Relaxed surfaces of Ga2O3 (C2/m)

Miller indices refer to the conventional cell with roughly a = 12.2 Å, b = 3.0 Å, c = 5.8 Å, beta = 103.8°. A slab's termination, or an adsorbate's site, needn't be the most stable one. Unless it was free, the lattice is the bulk crystal's, which may come from another functional.

A (100) slab with NH3 added as an adsorbate (Ga16H3NO24), relaxed in r2SCAN with the first 20 atoms held:
44
Lattice="-6.0782 0 0 -3.0391 -5.8077 0 0 0 24.018" pbc="T T F"
O -6.078 -2.718 5.756
O -3.039 -2.718 5.756
O -6.078 -0.213 5.773
O -3.039 -0.213 5.773
Ga -4.559 -1.468 6.028
Ga -1.52 -1.468 6.028
Ga -6.078 -4.366 6.627
Ga -3.039 -4.366 6.627
O -7.598 -4.354 7.688
O -4.559 -4.354 7.688
O -4.559 -1.487 7.922
O -1.52 -1.487 7.922
Ga -6.078 -1.457 8.943
Ga -3.039 -1.457 8.943
Ga -7.598 -4.433 9.636
Ga -4.559 -4.433 9.636
O -6.078 -5.644 9.782
O -3.039 -5.644 9.782
O -6.078 -3.076 9.844
O -3.039 -3.076 9.844
O -7.59 -4.235 11.676
O -4.566 -4.235 11.676
O -4.551 -1.655 11.738
O -1.527 -1.655 11.738
Ga -6.078 -2.863 11.87
Ga -3.039 -2.877 11.871
Ga -4.532 -0.04 12.598
Ga -1.546 -0.04 12.598
O -6.078 -0.011 13.578
O -3.039 -0.015 13.674
O -6.079 -2.962 13.809
O -3.04 -2.945 13.81
Ga -7.598 -2.94 14.86
Ga -4.56 -2.944 14.861
Ga -6.079 -0.032 15.447
Ga -3.036 -0.036 15.634
O -7.638 -4.561 15.775
O -4.52 -4.565 15.777
O -4.599 -1.312 15.755
O -1.482 -1.31 15.758
N -3.07 -0.035 17.756
H -6.74 -5.099 18.027
H -5.185 -5.671 18.125
H -3.424 -0.927 18.078
